Relaxed structures from a DFT study of these cases:
- the reaction Cu* + Hacnac(g) → Cu(acnac)* + H* (on O) (acnac = 4-iminopent-2-en-2-olate) at a top Cu atom (originally bonded to 1 O) on bare Cu2O(111)
- the reaction Cu(acnac)* + H* (on O) → Cu vacancy holding 1 H + Cu(acnac)(g) (acnac = 4-iminopent-2-en-2-olate) at a top Cu atom (originally bonded to 1 O) on bare Cu2O(111)
- the reaction Cu* + Hacnac(g) → Cu vacancy holding 1 H + Cu(acnac)(g) (acnac = 4-iminopent-2-en-2-olate) at a top Cu atom (originally bonded to 1 O) on bare Cu2O(111)
- the vacancy left by removing a top Cu atom (originally bonded to 1 O) and putting 1 H in its place on bare Cu2O(111)
- the etch reaction 1/2 Cu2O(s) + Hacnac(g) → Cu(acnac)(g) + 0.5 H2O(g) (acnac = 4-iminopent-2-en-2-olate) of bulk Cu2O (Pn-3m)
- a top Cu atom (originally bonded to 1 O) carrying 1 acnac (the surface has 1 H on its O atoms; acnac = 4-iminopent-2-en-2-olate) on bare Cu2O(111)

They can include metastable forms and reference structures, such as a clean host or a free molecule. Learned potentials proposed many of the starting structures, and made any amorphous part.

A slab (C5Cu64H9NO33), relaxed in r2SCAN+rVV10 with the first 48 atoms held:
112
Lattice="11.9648 0 0 -5.9824 10.3618 0 0 0 27.5" pbc="T T F"
O 3.5 1.739 6
O 9.482 1.739 6
O 0.509 6.92 6
O 6.491 6.92 6
Cu -1.04 2.603 6.627
Cu 4.942 2.603 6.627
Cu -4.031 7.784 6.627
Cu 1.951 7.784 6.627
Cu 3.378 0.077 6.687
Cu 9.361 0.077 6.687
Cu 2.124 2.662 6.716
Cu 8.107 2.662 6.716
Cu 0.387 5.258 6.687
Cu 6.369 5.258 6.687
Cu -0.867 7.843 6.716
Cu 5.116 7.843 6.716
O 0.505 3.472 7.111
O 6.487 3.472 7.111
O -2.486 8.653 7.111
O 3.496 8.653 7.111
Cu -2.011 4.684 7.224
Cu 3.971 4.684 7.224
Cu -5.002 9.865 7.224
Cu 0.98 9.865 7.224
O -0.15 0.395 8.472
O 5.833 0.395 8.472
O -3.141 5.576 8.472
O 2.841 5.576 8.472
Cu 0.05 3.676 8.914
Cu 6.032 3.676 8.914
Cu -2.941 8.857 8.914
Cu 3.041 8.857 8.914
Cu 1.334 1.229 9.211
Cu 4.325 1.218 9.158
Cu 7.316 1.229 9.211
Cu 10.307 1.218 9.158
Cu -1.658 6.41 9.211
Cu 1.334 6.399 9.158
Cu 4.325 6.41 9.211
Cu 7.316 6.399 9.158
Cu 2.772 3.872 9.252
Cu 8.754 3.872 9.252
Cu -0.219 9.053 9.252
Cu 5.763 9.053 9.252
O 2.842 2.11 9.836
O 8.824 2.11 9.836
O -0.149 7.291 9.836
O 5.833 7.291 9.836
O 5.628 3.934 10.719
O -3.384 9.056 10.718
O -0.173 3.595 10.758
O 2.878 8.979 10.781
Cu -3.167 7.269 11.198
Cu 7.218 4.686 11.319
Cu -1.827 9.901 11.28
Cu 1.323 9.854 11.316
Cu 4.487 9.978 11.314
Cu -0.232 1.758 11.432
Cu 5.705 2.179 11.353
Cu -1.631 4.54 11.407
Cu -4.965 9.984 11.364
Cu 1.232 4.568 11.522
Cu 4.121 4.75 11.483
Cu 2.742 7.281 11.549
Cu 8.773 1.736 11.624
Cu -0.379 7.127 11.639
Cu 2.813 1.966 11.658
Cu 5.67 7.534 11.657
O 5.735 0.387 11.813
O -3.16 5.483 11.856
O 2.628 5.556 12.273
Cu 11.723 0.292 13.276
Cu 7.997 6.374 13.315
O 8.556 1.591 13.443
O -0.659 6.851 13.422
Cu -0.411 9.769 13.429
O 2.965 1.903 13.487
O 5.388 7.453 13.476
Cu 10.22 2.364 13.649
Cu 7.22 2.821 13.584
Cu 4.449 2.988 13.642
Cu -0.413 5.009 13.649
Cu 5.666 5.642 13.616
Cu 1.226 2.515 13.672
Cu 2.89 0.098 13.855
Cu -2.063 7.915 13.935
Cu 2.218 10.235 13.983
O 5.935 3.93 14.147
Cu 3.114 5.348 14.113
Cu 0.789 7.815 14.056
Cu 3.742 8.05 14.062
Cu 6.944 8.263 14.144
O -0.315 3.275 14.198
O -3.383 8.875 14.677
O 2.197 8.634 14.799
O 5.708 9.709 14.906
O 1.255 5.525 14.964
H 6.034 10.222 15.654
H 4.863 4.691 15.775
N 3.901 5.021 15.774
H -1.014 4.902 16.203
C 1.023 5.506 16.241
H -0.779 6.651 16.257
C -0.407 5.698 16.647
C 3.348 5.023 16.962
C 1.99 5.313 17.206
H -0.532 5.683 17.728
H 5.213 4.408 17.856
C 4.2 4.677 18.152
H 1.667 5.318 18.238
H 3.759 3.848 18.708
H 4.249 5.532 18.829

A slab (C5Cu64H9NO33, net moment 2 μB), relaxed in r2SCAN+rVV10 with the first 48 atoms held:
112
Lattice="11.9648 0 0 -5.9824 10.3618 0 0 0 27.5" pbc="T T F"
O 3.5 1.739 6
O 9.482 1.739 6
O 0.509 6.92 6
O 6.491 6.92 6
Cu -1.04 2.603 6.627
Cu 4.942 2.603 6.627
Cu -4.031 7.784 6.627
Cu 1.951 7.784 6.627
Cu 3.378 0.077 6.687
Cu 9.361 0.077 6.687
Cu 2.124 2.662 6.716
Cu 8.107 2.662 6.716
Cu 0.387 5.258 6.687
Cu 6.369 5.258 6.687
Cu -0.867 7.843 6.716
Cu 5.116 7.843 6.716
O 0.505 3.472 7.111
O 6.487 3.472 7.111
O -2.486 8.653 7.111
O 3.496 8.653 7.111
Cu -2.011 4.684 7.224
Cu 3.971 4.684 7.224
Cu -5.002 9.865 7.224
Cu 0.98 9.865 7.224
O -0.15 0.395 8.472
O 5.833 0.395 8.472
O -3.141 5.576 8.472
O 2.841 5.576 8.472
Cu 0.05 3.676 8.914
Cu 6.032 3.676 8.914
Cu -2.941 8.857 8.914
Cu 3.041 8.857 8.914
Cu 1.334 1.229 9.211
Cu 4.325 1.218 9.158
Cu 7.316 1.229 9.211
Cu 10.307 1.218 9.158
Cu -1.658 6.41 9.211
Cu 1.334 6.399 9.158
Cu 4.325 6.41 9.211
Cu 7.316 6.399 9.158
Cu 2.772 3.872 9.252
Cu 8.754 3.872 9.252
Cu -0.219 9.053 9.252
Cu 5.763 9.053 9.252
O 2.842 2.11 9.836
O 8.824 2.11 9.836
O -0.149 7.291 9.836
O 5.833 7.291 9.836
O 5.639 3.938 10.722
O -3.393 9.052 10.72
O -0.182 3.592 10.759
O 2.874 8.977 10.78
Cu -3.168 7.264 11.198
Cu 7.23 4.683 11.333
Cu -1.834 9.907 11.264
Cu 1.322 9.851 11.322
Cu 4.481 9.976 11.311
Cu -0.244 1.744 11.421
Cu 5.706 2.182 11.363
Cu -1.628 4.554 11.405
Cu -4.979 9.984 11.358
Cu 1.215 4.581 11.507
Cu 4.133 4.75 11.497
Cu 2.744 7.269 11.529
Cu 8.741 1.78 11.63
Cu -0.39 7.106 11.633
Cu 2.863 1.969 11.657
Cu 5.649 7.486 11.662
O 5.733 0.383 11.81
O -3.15 5.483 11.883
O 2.618 5.547 12.267
Cu 11.711 0.29 13.269
Cu 7.966 6.392 13.312
O -0.697 6.845 13.415
Cu -0.477 9.785 13.433
O 8.543 1.625 13.451
O 2.992 1.888 13.488
O 5.362 7.467 13.487
Cu 10.209 2.393 13.648
Cu 7.205 2.854 13.605
Cu 4.459 3.002 13.647
Cu -0.376 5.01 13.627
Cu 5.647 5.657 13.636
Cu 1.255 2.504 13.664
Cu 2.897 0.094 13.891
Cu -2.086 7.923 13.949
Cu 0.751 7.825 14.028
Cu 3.699 8.05 14.032
Cu 2.201 10.261 13.963
Cu 3.082 5.337 14.11
O -0.291 3.274 14.166
O 5.922 3.958 14.192
Cu 6.922 8.268 14.17
O -3.401 8.875 14.712
O 2.158 8.651 14.761
O 5.725 9.743 14.915
O 1.215 5.541 14.955
H -5.864 10.257 15.638
H 4.809 4.681 15.797
N 3.841 4.993 15.785
H -1.08 4.918 16.161
C 0.963 5.503 16.231
H -0.827 6.664 16.235
C -0.47 5.703 16.62
C 3.281 5.004 16.969
C 1.918 5.29 17.2
H -0.609 5.678 17.698
H 5.141 4.41 17.883
C 4.123 4.674 18.168
H 1.586 5.291 18.229
H 3.684 3.845 18.725
H 4.158 5.533 18.841

A slab (C5Cu64H9NO33), relaxed in r2SCAN+rVV10 with the first 48 atoms held:
112
Lattice="11.9648 0 0 -5.9824 10.3618 0 0 0 27.5" pbc="T T F"
O 3.5 1.739 6
O 9.482 1.739 6
O 0.509 6.92 6
O 6.491 6.92 6
Cu -1.04 2.603 6.627
Cu 4.942 2.603 6.627
Cu -4.031 7.784 6.627
Cu 1.951 7.784 6.627
Cu 3.378 0.077 6.687
Cu 9.361 0.077 6.687
Cu 2.124 2.662 6.716
Cu 8.107 2.662 6.716
Cu 0.387 5.258 6.687
Cu 6.369 5.258 6.687
Cu -0.867 7.843 6.716
Cu 5.116 7.843 6.716
O 0.505 3.472 7.111
O 6.487 3.472 7.111
O -2.486 8.653 7.111
O 3.496 8.653 7.111
Cu -2.011 4.684 7.224
Cu 3.971 4.684 7.224
Cu -5.002 9.865 7.224
Cu 0.98 9.865 7.224
O -0.15 0.395 8.472
O 5.833 0.395 8.472
O -3.141 5.576 8.472
O 2.841 5.576 8.472
Cu 0.05 3.676 8.914
Cu 6.032 3.676 8.914
Cu -2.941 8.857 8.914
Cu 3.041 8.857 8.914
Cu 1.334 1.229 9.211
Cu 4.325 1.218 9.158
Cu 7.316 1.229 9.211
Cu 10.307 1.218 9.158
Cu -1.658 6.41 9.211
Cu 1.334 6.399 9.158
Cu 4.325 6.41 9.211
Cu 7.316 6.399 9.158
Cu 2.772 3.872 9.252
Cu 8.754 3.872 9.252
Cu -0.219 9.053 9.252
Cu 5.763 9.053 9.252
O 2.842 2.11 9.836
O 8.824 2.11 9.836
O -0.149 7.291 9.836
O 5.833 7.291 9.836
O 5.717 3.949 10.735
O -3.378 9.095 10.73
O -0.126 3.576 10.764
O 2.887 8.971 10.769
Cu -3.171 7.314 11.228
Cu -1.8 9.914 11.278
Cu 1.353 9.873 11.305
Cu -4.988 10.03 11.344
Cu -0.308 1.744 11.434
Cu 5.763 2.2 11.388
Cu -1.586 4.543 11.365
Cu 7.288 4.728 11.365
Cu 4.461 9.95 11.412
Cu 1.305 4.555 11.483
Cu 4.213 4.743 11.494
Cu 2.799 7.267 11.53
Cu 8.68 1.926 11.643
Cu 2.936 1.975 11.65
Cu -0.259 7.077 11.65
Cu 5.902 7.529 11.651
O 5.766 0.395 11.811
O -3.07 5.531 11.856
O 2.709 5.54 12.239
Cu 11.699 0.305 13.312
Cu 8.27 6.35 13.441
Cu -0.323 9.794 13.441
O 3.048 1.859 13.475
O 8.507 1.866 13.467
O -0.375 6.807 13.467
O 5.878 7.639 13.478
Cu 1.318 2.525 13.634
Cu -0.282 4.975 13.65
Cu 10.215 2.49 13.678
Cu 4.442 3.043 13.706
Cu 7.141 3.046 13.695
Cu 4.147 8.276 13.747
Cu 8.405 0.072 13.795
Cu 5.857 5.814 13.757
Cu 1.087 7.86 13.868
Cu 3.226 0.114 14.015
Cu 2.374 5.11 14.066
Cu -1.735 7.873 14.094
O -0.236 3.251 14.233
O 5.806 4.088 14.265
Cu -4.552 8.354 14.269
O 2.524 8.765 14.412
O 3.862 6.205 14.921
O -2.933 8.918 14.909
O -5.699 9.907 14.943
H 0.717 0.147 15.559
H 0.889 3.955 15.713
N 1.711 4.555 15.713
C 4.037 6.315 16.203
H 5.116 8.168 16.212
H 6.123 6.728 16.276
C 5.187 7.165 16.645
C 2.146 4.866 16.913
C 3.249 5.701 17.16
H 5.24 7.24 17.729
H 0.343 4.478 18.004
H 1.541 3.191 18.096
C 1.413 4.276 18.087
H 3.508 5.883 18.193
H 1.774 4.673 19.032

A slab (C5Cu64H9NO33, net moment 2 μB), relaxed in r2SCAN+rVV10 with the first 48 atoms held:
112
Lattice="11.9648 0 0 -5.9824 10.3618 0 0 0 27.5" pbc="T T F"
O 3.5 1.739 6
O 9.482 1.739 6
O 0.509 6.92 6
O 6.491 6.92 6
Cu -1.04 2.603 6.627
Cu 4.942 2.603 6.627
Cu -4.031 7.784 6.627
Cu 1.951 7.784 6.627
Cu 3.378 0.077 6.687
Cu 9.361 0.077 6.687
Cu 2.124 2.662 6.716
Cu 8.107 2.662 6.716
Cu 0.387 5.258 6.687
Cu 6.369 5.258 6.687
Cu -0.867 7.843 6.716
Cu 5.116 7.843 6.716
O 0.505 3.472 7.111
O 6.487 3.472 7.111
O -2.486 8.653 7.111
O 3.496 8.653 7.111
Cu -2.011 4.684 7.224
Cu 3.971 4.684 7.224
Cu -5.002 9.865 7.224
Cu 0.98 9.865 7.224
O -0.15 0.395 8.472
O 5.833 0.395 8.472
O -3.141 5.576 8.472
O 2.841 5.576 8.472
Cu 0.05 3.676 8.914
Cu 6.032 3.676 8.914
Cu -2.941 8.857 8.914
Cu 3.041 8.857 8.914
Cu 1.334 1.229 9.211
Cu 4.325 1.218 9.158
Cu 7.316 1.229 9.211
Cu 10.307 1.218 9.158
Cu -1.658 6.41 9.211
Cu 1.334 6.399 9.158
Cu 4.325 6.41 9.211
Cu 7.316 6.399 9.158
Cu 2.772 3.872 9.252
Cu 8.754 3.872 9.252
Cu -0.219 9.053 9.252
Cu 5.763 9.053 9.252
O 2.842 2.11 9.836
O 8.824 2.11 9.836
O -0.149 7.291 9.836
O 5.833 7.291 9.836
O 5.703 3.96 10.731
O -3.369 9.084 10.733
O -0.126 3.588 10.765
O 2.884 8.966 10.769
Cu -3.155 7.297 11.212
Cu -1.799 9.918 11.283
Cu 1.35 9.872 11.297
Cu -4.985 10.018 11.339
Cu -0.298 1.75 11.429
Cu 5.756 2.207 11.378
Cu -1.591 4.551 11.366
Cu 7.277 4.722 11.372
Cu 4.456 9.962 11.409
Cu 1.305 4.562 11.49
Cu 4.207 4.757 11.508
Cu 2.787 7.264 11.538
Cu 8.726 1.91 11.644
Cu -0.263 7.073 11.649
Cu 2.927 1.969 11.651
Cu 5.842 7.549 11.652
O 5.769 0.401 11.805
O -3.081 5.521 11.875
O 2.704 5.542 12.276
Cu 11.711 0.306 13.3
Cu 8.183 6.384 13.406
Cu -0.305 9.779 13.425
O 8.524 1.842 13.467
O 3.056 1.869 13.478
O -0.415 6.793 13.464
O 5.784 7.641 13.481
Cu 1.324 2.535 13.63
Cu 10.234 2.48 13.669
Cu 4.458 3.046 13.691
Cu 7.162 3.038 13.662
Cu -0.261 4.965 13.651
Cu 4.069 8.321 13.743
Cu 8.347 0.054 13.817
Cu 5.813 5.813 13.752
Cu 1.052 7.825 13.895
Cu 3.206 0.105 13.974
Cu 2.344 5.138 14.103
Cu -1.779 7.875 14.052
O 5.832 4.082 14.246
Cu -4.642 8.38 14.236
O -0.228 3.251 14.253
O 2.457 8.757 14.472
O -3 8.903 14.855
O 3.871 6.133 14.954
O 6.219 9.912 14.96
H 0.72 0.143 15.547
H 0.854 3.975 15.737
N 1.678 4.57 15.749
C 4.046 6.257 16.234
H 5.15 8.091 16.233
H 6.142 6.638 16.277
C 5.218 7.085 16.661
C 2.116 4.87 16.948
C 3.237 5.683 17.196
H 5.288 7.157 17.744
H 0.496 3.761 17.84
C 1.391 4.306 18.138
H 3.492 5.868 18.23
H 2.048 3.629 18.688
H 1.107 5.107 18.822

A slab (C5Cu64H9NO33), relaxed in r2SCAN+rVV10 with the first 48 atoms held:
112
Lattice="11.9648 0 0 -5.9824 10.3618 0 0 0 27.5" pbc="T T F"
O 3.5 1.739 6
O 9.482 1.739 6
O 0.509 6.92 6
O 6.491 6.92 6
Cu -1.04 2.603 6.627
Cu 4.942 2.603 6.627
Cu -4.031 7.784 6.627
Cu 1.951 7.784 6.627
Cu 3.378 0.077 6.687
Cu 9.361 0.077 6.687
Cu 2.124 2.662 6.716
Cu 8.107 2.662 6.716
Cu 0.387 5.258 6.687
Cu 6.369 5.258 6.687
Cu -0.867 7.843 6.716
Cu 5.116 7.843 6.716
O 0.505 3.472 7.111
O 6.487 3.472 7.111
O -2.486 8.653 7.111
O 3.496 8.653 7.111
Cu -2.011 4.684 7.224
Cu 3.971 4.684 7.224
Cu -5.002 9.865 7.224
Cu 0.98 9.865 7.224
O -0.15 0.395 8.472
O 5.833 0.395 8.472
O -3.141 5.576 8.472
O 2.841 5.576 8.472
Cu 0.05 3.676 8.914
Cu 6.032 3.676 8.914
Cu -2.941 8.857 8.914
Cu 3.041 8.857 8.914
Cu 1.334 1.229 9.211
Cu 4.325 1.218 9.158
Cu 7.316 1.229 9.211
Cu 10.307 1.218 9.158
Cu -1.658 6.41 9.211
Cu 1.334 6.399 9.158
Cu 4.325 6.41 9.211
Cu 7.316 6.399 9.158
Cu 2.772 3.872 9.252
Cu 8.754 3.872 9.252
Cu -0.219 9.053 9.252
Cu 5.763 9.053 9.252
O 2.842 2.11 9.836
O 8.824 2.11 9.836
O -0.149 7.291 9.836
O 5.833 7.291 9.836
O 5.631 3.937 10.72
O -3.384 9.057 10.717
O -0.174 3.594 10.758
O 2.876 8.977 10.781
Cu -3.168 7.271 11.199
Cu 7.222 4.687 11.321
Cu -1.828 9.902 11.281
Cu 1.32 9.853 11.311
Cu 4.486 9.976 11.311
Cu -0.23 1.756 11.433
Cu 5.707 2.182 11.353
Cu -1.629 4.543 11.404
Cu -4.966 9.98 11.365
Cu 1.228 4.567 11.524
Cu 4.121 4.746 11.489
Cu 2.739 7.279 11.549
Cu 8.776 1.73 11.624
Cu -0.372 7.135 11.641
Cu 2.811 1.971 11.658
Cu 5.674 7.541 11.657
O 5.734 0.389 11.81
O -3.156 5.485 11.856
O 2.627 5.554 12.274
Cu 11.721 0.288 13.275
Cu 7.998 6.372 13.315
O 8.559 1.578 13.442
O -0.654 6.857 13.424
Cu -0.385 9.752 13.415
O 2.961 1.909 13.487
O 5.388 7.445 13.475
Cu 10.22 2.358 13.649
Cu 7.226 2.812 13.585
Cu 4.449 2.991 13.636
Cu -0.413 5.013 13.646
Cu 5.669 5.635 13.618
Cu 1.223 2.523 13.671
Cu 2.876 0.104 13.845
Cu -2.06 7.921 13.927
Cu 2.223 10.225 13.994
O 5.942 3.923 14.146
Cu 3.112 5.335 14.112
Cu 0.799 7.807 14.072
Cu 3.747 8.042 14.072
Cu 6.942 8.263 14.137
O -0.32 3.28 14.196
O -3.385 8.877 14.665
O 2.206 8.627 14.817
O 5.697 9.703 14.904
O 1.253 5.539 14.97
H 6.015 10.217 15.655
H 4.854 4.648 15.77
N 3.892 4.976 15.77
H -1.03 4.932 16.202
C 1.019 5.496 16.246
H -0.76 6.675 16.275
C -0.407 5.71 16.655
C 3.336 4.962 16.958
C 1.981 5.26 17.206
H -0.532 5.685 17.735
H 5.188 4.294 17.841
C 4.184 4.591 18.142
H 1.656 5.243 18.238
H 3.724 3.773 18.699
H 4.26 5.443 18.821

A slab (C5Cu64H9NO33, net moment 2 μB), relaxed in r2SCAN+rVV10 with the first 48 atoms held:
112
Lattice="11.9648 0 0 -5.9824 10.3618 0 0 0 27.5" pbc="T T F"
O 3.5 1.739 6
O 9.482 1.739 6
O 0.509 6.92 6
O 6.491 6.92 6
Cu -1.04 2.603 6.627
Cu 4.942 2.603 6.627
Cu -4.031 7.784 6.627
Cu 1.951 7.784 6.627
Cu 3.378 0.077 6.687
Cu 9.361 0.077 6.687
Cu 2.124 2.662 6.716
Cu 8.107 2.662 6.716
Cu 0.387 5.258 6.687
Cu 6.369 5.258 6.687
Cu -0.867 7.843 6.716
Cu 5.116 7.843 6.716
O 0.505 3.472 7.111
O 6.487 3.472 7.111
O -2.486 8.653 7.111
O 3.496 8.653 7.111
Cu -2.011 4.684 7.224
Cu 3.971 4.684 7.224
Cu -5.002 9.865 7.224
Cu 0.98 9.865 7.224
O -0.15 0.395 8.472
O 5.833 0.395 8.472
O -3.141 5.576 8.472
O 2.841 5.576 8.472
Cu 0.05 3.676 8.914
Cu 6.032 3.676 8.914
Cu -2.941 8.857 8.914
Cu 3.041 8.857 8.914
Cu 1.334 1.229 9.211
Cu 4.325 1.218 9.158
Cu 7.316 1.229 9.211
Cu 10.307 1.218 9.158
Cu -1.658 6.41 9.211
Cu 1.334 6.399 9.158
Cu 4.325 6.41 9.211
Cu 7.316 6.399 9.158
Cu 2.772 3.872 9.252
Cu 8.754 3.872 9.252
Cu -0.219 9.053 9.252
Cu 5.763 9.053 9.252
O 2.842 2.11 9.836
O 8.824 2.11 9.836
O -0.149 7.291 9.836
O 5.833 7.291 9.836
O 5.637 3.934 10.723
O -3.393 9.055 10.72
O -0.184 3.594 10.759
O 2.874 8.977 10.78
Cu -3.168 7.266 11.197
Cu 7.227 4.681 11.332
Cu 1.322 9.849 11.325
Cu -1.83 9.907 11.26
Cu 4.48 9.979 11.311
Cu -0.245 1.746 11.42
Cu 5.709 2.178 11.365
Cu -1.632 4.556 11.401
Cu -4.981 9.985 11.357
Cu 1.215 4.581 11.506
Cu 4.131 4.747 11.497
Cu 2.742 7.269 11.529
Cu 8.73 1.786 11.63
Cu -0.399 7.107 11.632
Cu 2.867 1.968 11.657
Cu 5.647 7.489 11.662
O 5.735 0.38 11.817
O -3.155 5.484 11.882
O 2.618 5.547 12.267
Cu 11.707 0.294 13.268
Cu 7.956 6.395 13.305
O -0.71 6.85 13.414
Cu -0.516 9.799 13.445
O 8.539 1.636 13.453
O 2.998 1.885 13.489
O 5.352 7.473 13.486
Cu 10.208 2.399 13.643
Cu 7.202 2.866 13.61
Cu -0.377 5.016 13.619
Cu 5.638 5.664 13.642
Cu 1.261 2.506 13.658
Cu 4.462 3.002 13.654
Cu 2.897 0.094 13.901
Cu 0.737 7.836 14.018
Cu -2.099 7.923 13.955
Cu 3.688 8.056 14.026
Cu 2.196 10.273 13.961
Cu 3.077 5.339 14.112
O -0.287 3.277 14.151
O 5.919 3.967 14.201
Cu 6.913 8.271 14.17
O -3.412 8.875 14.721
O 2.146 8.66 14.751
O 1.208 5.549 14.95
O 5.719 9.749 14.916
H -5.864 10.262 15.637
H 4.798 4.684 15.804
N 3.83 4.995 15.79
H -1.093 4.919 16.138
C 0.95 5.503 16.224
H -0.842 6.664 16.235
C -0.485 5.699 16.608
C 3.265 5.001 16.971
C 1.9 5.287 17.197
H -0.629 5.659 17.686
H 5.115 4.387 17.892
C 4.103 4.672 18.174
H 1.563 5.283 18.224
H 3.649 3.86 18.744
H 4.155 5.541 18.834

A slab (C5Cu64H9NO33), relaxed in r2SCAN+rVV10 with the first 48 atoms held:
112
Lattice="11.9648 0 0 -5.9824 10.3618 0 0 0 27.5" pbc="T T F"
O 3.5 1.739 6
O 9.482 1.739 6
O 0.509 6.92 6
O 6.491 6.92 6
Cu -1.04 2.603 6.627
Cu 4.942 2.603 6.627
Cu -4.031 7.784 6.627
Cu 1.951 7.784 6.627
Cu 3.378 0.077 6.687
Cu 9.361 0.077 6.687
Cu 2.124 2.662 6.716
Cu 8.107 2.662 6.716
Cu 0.387 5.258 6.687
Cu 6.369 5.258 6.687
Cu -0.867 7.843 6.716
Cu 5.116 7.843 6.716
O 0.505 3.472 7.111
O 6.487 3.472 7.111
O -2.486 8.653 7.111
O 3.496 8.653 7.111
Cu -2.011 4.684 7.224
Cu 3.971 4.684 7.224
Cu -5.002 9.865 7.224
Cu 0.98 9.865 7.224
O -0.15 0.395 8.472
O 5.833 0.395 8.472
O -3.141 5.576 8.472
O 2.841 5.576 8.472
Cu 0.05 3.676 8.914
Cu 6.032 3.676 8.914
Cu -2.941 8.857 8.914
Cu 3.041 8.857 8.914
Cu 1.334 1.229 9.211
Cu 4.325 1.218 9.158
Cu 7.316 1.229 9.211
Cu 10.307 1.218 9.158
Cu -1.658 6.41 9.211
Cu 1.334 6.399 9.158
Cu 4.325 6.41 9.211
Cu 7.316 6.399 9.158
Cu 2.772 3.872 9.252
Cu 8.754 3.872 9.252
Cu -0.219 9.053 9.252
Cu 5.763 9.053 9.252
O 2.842 2.11 9.836
O 8.824 2.11 9.836
O -0.149 7.291 9.836
O 5.833 7.291 9.836
O 5.692 3.899 10.742
O -3.409 9.08 10.721
O -0.116 3.607 10.761
O 2.888 8.993 10.769
Cu -3.181 7.299 11.214
Cu -1.805 9.894 11.203
Cu 7.275 4.69 11.345
Cu 1.352 9.869 11.329
Cu 5.711 2.158 11.424
Cu -1.575 4.561 11.4
Cu -5.017 10.002 11.371
Cu 4.45 10.021 11.411
Cu -0.22 1.793 11.501
Cu 1.283 4.592 11.501
Cu 4.208 4.743 11.507
Cu 2.776 7.267 11.496
Cu 2.831 1.838 11.628
Cu -0.354 7.124 11.645
Cu 8.935 2.088 11.655
Cu 5.702 7.383 11.67
O 5.758 0.35 11.845
O -3.093 5.523 11.854
O 2.698 5.548 12.248
Cu 11.699 0.339 13.344
O 2.981 1.628 13.427
Cu 8.072 6.305 13.374
Cu -0.738 9.834 13.442
O 8.828 2.163 13.483
O -0.521 6.967 13.473
O 5.485 7.418 13.497
Cu 7.277 3.111 13.611
Cu 8.595 0.371 13.694
Cu 1.346 2.471 13.706
Cu 4.371 2.869 13.662
Cu 0.953 8.056 13.73
Cu -1.441 2.776 13.769
Cu -0.171 5.188 13.773
Cu 5.731 5.626 13.757
Cu 3.897 8.318 13.766
Cu -3.094 10.279 14.047
Cu 2.563 5.959 14.106
Cu -1.991 7.863 14.108
O 5.787 3.893 14.185
Cu 7.01 8.165 14.281
O 2.328 9.081 14.298
O 0.059 3.519 14.393
O 3.095 4.139 14.89
O -3.337 8.723 14.927
O 5.832 9.707 14.949
H -5.795 10.198 15.705
N 2.406 6.727 15.794
H 2.29 7.737 15.833
H 2.748 1.777 16.111
H 4.453 2.226 16.133
C 3.107 3.881 16.161
C 3.469 2.477 16.546
C 2.551 6.164 16.968
C 2.829 4.796 17.157
H 3.491 2.343 17.625
H 2.338 8.075 17.941
H 2.89 4.444 18.177
C 2.421 7.019 18.197
H 1.529 6.725 18.756
H 3.279 6.878 18.855

A slab (C5Cu64H9NO33), relaxed in r2SCAN+rVV10 with the first 48 atoms held:
112
Lattice="11.9648 0 0 -5.9824 10.3618 0 0 0 27.5" pbc="T T F"
O 3.5 1.739 6
O 9.482 1.739 6
O 0.509 6.92 6
O 6.491 6.92 6
Cu -1.04 2.603 6.627
Cu 4.942 2.603 6.627
Cu -4.031 7.784 6.627
Cu 1.951 7.784 6.627
Cu 3.378 0.077 6.687
Cu 9.361 0.077 6.687
Cu 2.124 2.662 6.716
Cu 8.107 2.662 6.716
Cu 0.387 5.258 6.687
Cu 6.369 5.258 6.687
Cu -0.867 7.843 6.716
Cu 5.116 7.843 6.716
O 0.505 3.472 7.111
O 6.487 3.472 7.111
O -2.486 8.653 7.111
O 3.496 8.653 7.111
Cu -2.011 4.684 7.224
Cu 3.971 4.684 7.224
Cu -5.002 9.865 7.224
Cu 0.98 9.865 7.224
O -0.15 0.395 8.472
O 5.833 0.395 8.472
O -3.141 5.576 8.472
O 2.841 5.576 8.472
Cu 0.05 3.676 8.914
Cu 6.032 3.676 8.914
Cu -2.941 8.857 8.914
Cu 3.041 8.857 8.914
Cu 1.334 1.229 9.211
Cu 4.325 1.218 9.158
Cu 7.316 1.229 9.211
Cu 10.307 1.218 9.158
Cu -1.658 6.41 9.211
Cu 1.334 6.399 9.158
Cu 4.325 6.41 9.211
Cu 7.316 6.399 9.158
Cu 2.772 3.872 9.252
Cu 8.754 3.872 9.252
Cu -0.219 9.053 9.252
Cu 5.763 9.053 9.252
O 2.842 2.11 9.836
O 8.824 2.11 9.836
O -0.149 7.291 9.836
O 5.833 7.291 9.836
O 5.7 3.896 10.743
O -3.406 9.074 10.722
O -0.108 3.61 10.762
O 2.88 8.991 10.77
Cu -3.181 7.296 11.225
Cu -1.803 9.892 11.209
Cu 7.285 4.69 11.336
Cu 1.35 9.875 11.34
Cu 5.691 2.162 11.434
Cu -1.567 4.561 11.402
Cu -5.016 10 11.369
Cu 4.448 10.016 11.403
Cu -0.214 1.793 11.499
Cu 1.287 4.596 11.509
Cu 4.206 4.723 11.495
Cu 2.773 7.268 11.501
Cu 2.809 1.84 11.629
Cu -0.344 7.111 11.646
Cu 8.946 2.065 11.654
Cu 5.729 7.419 11.668
O 5.757 0.361 11.861
O -3.087 5.516 11.857
O 2.715 5.543 12.252
Cu 11.692 0.34 13.338
O 2.965 1.634 13.429
Cu 8.099 6.288 13.389
Cu -0.73 9.818 13.445
O 8.839 2.144 13.483
O -0.5 6.955 13.477
O 5.512 7.41 13.496
Cu 4.366 2.879 13.616
Cu 7.28 3.081 13.602
Cu 8.625 0.345 13.681
Cu 1.322 2.465 13.708
Cu 5.74 5.616 13.743
Cu 0.975 8.045 13.727
Cu -1.434 2.767 13.781
Cu -0.157 5.178 13.787
Cu 3.91 8.282 13.78
Cu -3.083 10.274 14.032
Cu 2.61 5.95 14.109
Cu -1.971 7.855 14.116
O 5.789 3.879 14.16
Cu 7.038 8.154 14.283
O 2.35 9.06 14.31
O 0.054 3.516 14.434
O 3.098 4.118 14.884
O -3.315 8.725 14.931
O 5.812 9.688 14.931
H -5.87 10.184 15.707
N 2.464 6.708 15.807
H 2.324 7.714 15.853
H 2.765 1.749 16.102
H 4.471 2.192 16.095
C 3.132 3.852 16.152
C 3.496 2.446 16.525
C 2.585 6.131 16.977
C 2.869 4.764 17.156
H 3.538 2.308 17.603
H 2.308 8.026 17.969
H 2.931 4.406 18.174
C 2.42 6.97 18.213
H 1.535 6.643 18.765
H 3.278 6.847 18.875
